Relaxed structures: Fm-3m HfC(100) on Fm-3m Au(100)

4 cells of HfC(100) on 5 of Au(100), with [01-1] along [01-3]; the film is strained by −0.8% and −0.8% in the plane and +0.5% along its normal. The learned potential PET-MAD placed the film on the substrate, for up to three pairs of terminations. DFT then relaxed up to 6 Å on each side of the interface, with the rest of the substrate held and the rest of the film rigid, and the same atoms of each slab alone.

The interface (30 Au, 20 C and 20 Hf atoms), relaxed in r2SCAN+rVV10:
70
Lattice="2.9074 5.8147 0 -5.8147 2.9074 0 0 0 35.84" pbc="T T F"
Au -1.451 1.448 6.857
Au -4.358 4.355 6.857
Au -1.451 4.355 6.857
Au 1.456 4.355 6.857
Au -1.451 7.262 6.857
Au -2.906 2.9 8.894
Au 0.001 2.9 8.894
Au -2.906 5.807 8.894
Au 0.001 5.807 8.894
Au -2.906 8.715 8.894
Au -1.447 1.457 10.962
Au -4.354 4.364 10.962
Au -1.447 4.364 10.962
Au 1.46 4.364 10.962
Au -1.447 7.271 10.962
Au -5.785 2.921 13.002
Au -2.89 2.891 13.005
Au 0.006 2.913 13.028
Au -2.908 5.838 12.999
Au -0.01 5.811 13.002
Au -1.573 1.389 15.025
Au -4.285 4.24 15.023
Au 1.596 4.431 15.021
Au -1.512 4.502 15.023
Au -1.442 7.279 15.589
Au 0.008 2.917 16.673
Au -2.375 1.996 17.586
Au -4.883 3.441 17.586
Au -0.912 5.302 17.586
Au -3.421 6.747 17.586
C -2.165 2.194 19.738
Hf 0.011 2.918 19.718
C -5.08 3.649 19.738
C -0.713 5.094 19.738
C -3.627 6.549 19.738
Hf -2.896 4.372 19.759
Hf 1.465 5.825 19.759
Hf -1.443 7.279 19.787
Hf -2.165 2.192 22.032
C 0.011 2.918 21.981
Hf -5.077 3.649 22.032
C -2.896 4.372 21.984
Hf -0.715 5.095 22.032
C 1.465 5.825 21.984
Hf -3.627 6.551 22.032
C -1.442 7.279 22.007
C -2.169 2.191 24.33
Hf 0.011 2.918 24.33
C -5.077 3.645 24.33
Hf -2.896 4.372 24.33
C -0.715 5.098 24.33
Hf 1.465 5.825 24.33
C -3.623 6.552 24.33
Hf -1.442 7.279 24.33
Hf -2.169 2.192 26.611
Hf -5.076 3.646 26.611
Hf -0.715 5.1 26.611
Hf -3.622 6.553 26.611
C 0.01 2.918 26.667
C -2.898 4.371 26.667
C 1.463 5.825 26.667
C -1.444 7.279 26.667
Hf 0.01 2.919 28.875
Hf -2.897 4.372 28.875
Hf 1.464 5.826 28.875
Hf -1.444 7.28 28.875
C -2.17 2.191 28.959
C -5.078 3.644 28.959
C -0.717 5.098 28.959
C -3.624 6.552 28.959

The strained slab of Fm-3m HfC(100) alone (20 C and 20 Hf atoms), relaxed in r2SCAN+rVV10:
40
Lattice="2.9074 5.8147 0 -5.8147 2.9074 0 0 0 22.4" pbc="T T F"
C -2.165 2.189 6.549
C -5.073 3.643 6.549
C -0.712 5.097 6.549
C -3.619 6.55 6.549
Hf 0.015 2.917 6.633
Hf -2.892 4.37 6.633
Hf 1.469 5.824 6.633
Hf -1.438 7.277 6.633
Hf -2.165 2.19 8.898
C 0.015 2.916 8.864
Hf -5.072 3.643 8.898
C -2.892 4.37 8.864
Hf -0.711 5.097 8.898
C 1.469 5.824 8.864
Hf -3.619 6.551 8.898
C -1.438 7.277 8.864
C -2.165 2.19 11.201
Hf 0.015 2.917 11.201
C -5.072 3.643 11.201
Hf -2.892 4.37 11.201
C -0.711 5.097 11.201
Hf 1.469 5.824 11.201
C -3.619 6.551 11.201
Hf -1.438 7.277 11.201
Hf -2.164 2.191 13.481
C 0.014 2.916 13.538
Hf -5.072 3.645 13.481
C -2.894 4.37 13.538
Hf -0.711 5.098 13.481
C 1.467 5.824 13.538
Hf -3.618 6.552 13.481
C -1.44 7.277 13.538
Hf 0.014 2.917 15.746
Hf -2.893 4.371 15.746
Hf 1.468 5.824 15.746
Hf -1.439 7.278 15.746
C -2.166 2.189 15.829
C -5.073 3.643 15.829
C -0.713 5.096 15.829
C -3.62 6.55 15.829
